Relaxed structures: P4/nmm BiOF(001) on P-3m1 MgO2H2(0001)

3 cells of BiOF(001) on 5 of MgO2H2(0001), with [110] along [1-100]; the film is strained by +2.5% and −1.4% in the plane and −0.3% along its normal. The learned potential PET-MAD placed the film on the substrate, for up to three pairs of terminations. DFT then relaxed up to 6 Å on each side of the interface, with the rest of the substrate held and the rest of the film rigid, and the same atoms of each slab alone.

The interface (18 Bi, 18 F, 40 H, 20 Mg and 58 O atoms), relaxed in r2SCAN+rVV10:
154
Lattice="0 5.4035 0 -7.7993 -2.7018 0 0 0 50.4" pbc="T T F"
H -6.228 -1.811 7.272
H -7.788 0.891 7.272
H -4.668 0.891 7.272
H -1.549 0.891 7.272
H -3.109 3.593 7.272
O -6.234 -1.805 8.227
O -7.794 0.896 8.227
O -4.675 0.896 8.227
O -1.555 0.896 8.227
O -3.115 3.598 8.227
Mg -6.235 -0.004 9.251
Mg -3.115 -0.004 9.251
Mg -7.795 2.698 9.251
Mg -4.675 2.698 9.251
Mg -1.555 2.698 9.251
O -7.793 -0.906 10.297
O -4.673 -0.906 10.297
O -6.233 1.796 10.297
O -3.113 1.796 10.297
O -1.553 4.498 10.297
H -7.797 -0.904 11.256
H -4.678 -0.904 11.256
H -6.237 1.798 11.256
H -3.118 1.798 11.256
H -1.558 4.5 11.256
H -6.239 -1.801 11.877
H -4.68 0.901 11.877
H -1.56 0.901 11.877
H -3.12 3.602 11.877
H 0 3.602 11.877
O -6.239 -1.801 12.842
O -4.68 0.901 12.842
O -1.56 0.901 12.842
O -3.12 3.602 12.842
O 0 3.602 12.842
Mg -6.239 0 13.88
Mg -3.12 0 13.88
Mg 0 0 13.88
Mg -4.68 2.702 13.88
Mg -1.56 2.702 13.88
O -4.68 -0.901 14.918
O -6.239 1.801 14.918
O -3.12 1.801 14.918
O 0 1.801 14.918
O -1.56 4.503 14.918
H -4.68 -0.901 15.882
H -6.239 1.801 15.882
H -3.12 1.801 15.882
H 0 1.801 15.882
H -1.56 4.503 15.882
H -6.239 -1.801 16.451
H -4.68 0.901 16.451
H -1.56 0.901 16.451
H -3.12 3.602 16.451
H 0 3.602 16.451
O -6.239 -1.801 17.416
O -4.68 0.901 17.416
O -1.56 0.901 17.416
O -3.12 3.602 17.416
O 0 3.602 17.416
Mg -6.239 0 18.453
Mg -3.12 0 18.453
Mg 0 0 18.453
Mg -4.68 2.702 18.453
Mg -1.56 2.702 18.453
O -4.68 -0.901 19.491
O -6.239 1.801 19.491
O -3.12 1.801 19.491
O 0 1.801 19.491
O -1.56 4.503 19.491
H -4.749 -0.972 20.447
H -6.139 1.86 20.446
H -0.1 1.863 20.446
H -1.495 4.431 20.448
H -3.119 1.823 20.452
H -6.396 -1.741 21.077
H -4.661 0.797 21.086
H -1.579 0.797 21.087
H -7.649 0.965 21.077
H -3.123 3.683 21.065
O -6.261 -1.784 22.028
O -7.782 0.918 22.028
O -4.686 0.882 22.043
O -1.558 0.882 22.044
O -3.122 3.613 22.024
Mg -4.679 2.697 23.022
Mg -1.565 2.698 23.022
Mg -6.241 0.015 23.103
Mg -3.122 -0.011 23.122
Mg -0.003 0.015 23.105
O -4.703 -0.913 24.121
O -6.241 1.834 24.14
O -3.122 1.832 24.084
O -0.003 1.834 24.139
O -1.543 4.491 24.122
H -4.909 -1.189 25.016
H -3.125 1.511 24.991
H -6.12 2.274 24.986
H -0.126 2.272 24.986
H -1.342 4.209 25.017
F -5.638 3.186 26.574
F -0.625 3.18 26.572
F -3.133 0.832 26.651
Bi -5.705 0.707 27.352
Bi -0.569 0.707 27.351
Bi -3.137 3.283 27.352
O -7.037 -0.721 28.614
O -4.438 -0.698 28.627
O -7.035 1.981 28.613
O -1.833 4.706 28.626
O -4.435 2.001 28.673
O -1.835 2.001 28.673
Bi -3.135 0.579 29.938
Bi -5.75 3.393 29.914
Bi -0.524 3.394 29.915
F -5.748 0.51 30.774
F -0.519 0.513 30.778
F -3.135 3.532 30.783
F -3.135 0.636 32.65
F -5.735 3.338 32.65
F -0.535 3.338 32.65
Bi -5.733 0.642 33.504
Bi -0.534 0.642 33.504
Bi -3.133 3.344 33.504
O -7.034 -0.711 34.796
O -4.434 -0.712 34.794
O -7.034 1.99 34.794
O -4.435 1.991 34.796
O -1.834 1.99 34.794
O -1.835 4.693 34.796
Bi -3.131 0.644 36.086
Bi -5.731 3.346 36.086
Bi -0.531 3.346 36.086
F -5.736 0.635 36.938
F -0.536 0.635 36.938
F -3.136 3.336 36.938
F -3.054 0.693 38.799
F -5.654 3.395 38.799
F -0.455 3.395 38.799
Bi -5.817 0.603 39.673
Bi -0.618 0.603 39.673
Bi -3.217 3.304 39.673
O -7.063 -0.722 40.948
O -4.463 1.979 40.948
O -1.863 4.681 40.948
O -4.471 -0.726 40.961
O -7.071 1.976 40.961
O -1.871 1.976 40.961
Bi -3.265 0.559 42.255
Bi -5.864 3.261 42.255
Bi -0.665 3.261 42.255
F -5.548 0.793 43.078
F -0.348 0.793 43.078
F -2.948 3.495 43.078

The strained slab of P4/nmm BiOF(001) alone (18 Bi, 18 F and 18 O atoms), relaxed in r2SCAN+rVV10:
54
Lattice="0 5.4035 0 -7.7993 -2.7018 0 0 0 30.24" pbc="T T F"
F -2.955 0.357 6.842
F -0.374 3.696 6.84
F -5.602 3.099 6.86
Bi -0.631 0.566 7.666
Bi -5.832 0.791 7.675
Bi -3.219 3.439 7.683
O -7.045 -0.641 8.948
O -4.441 -0.718 8.959
O -4.456 1.983 8.984
O -1.857 1.998 8.953
O -7.053 2.06 8.993
O -1.842 4.693 8.986
Bi -5.787 -1.953 10.253
Bi -3.182 0.719 10.263
Bi -0.583 3.282 10.264
F -5.678 0.491 11.129
F -0.486 0.884 11.125
F -3.072 3.15 11.13
F -3.136 0.639 13.003
F -5.736 3.341 13.003
F -0.536 3.341 13.003
Bi -5.734 0.646 13.858
Bi -0.535 0.646 13.858
Bi -3.135 3.348 13.858
O -7.036 -0.707 15.149
O -4.436 -0.708 15.148
O -7.035 1.994 15.148
O -4.436 1.995 15.149
O -1.836 1.994 15.148
O -1.836 4.696 15.149
Bi -3.132 0.648 16.439
Bi -5.732 3.35 16.439
Bi -0.532 3.35 16.439
F -5.737 0.638 17.291
F -0.538 0.638 17.291
F -3.137 3.34 17.291
F -3.056 0.697 19.152
F -5.656 3.398 19.152
F -0.456 3.398 19.152
Bi -5.818 0.606 20.027
Bi -0.619 0.606 20.027
Bi -3.219 3.308 20.027
O -7.064 -0.719 21.302
O -4.472 -0.722 21.314
O -7.072 1.98 21.314
O -4.465 1.983 21.302
O -1.873 1.98 21.314
O -1.865 4.685 21.302
Bi -3.266 0.563 22.608
Bi -5.866 3.264 22.608
Bi -0.666 3.264 22.608
F -5.549 0.797 23.432
F -0.35 0.796 23.432
F -2.95 3.498 23.432
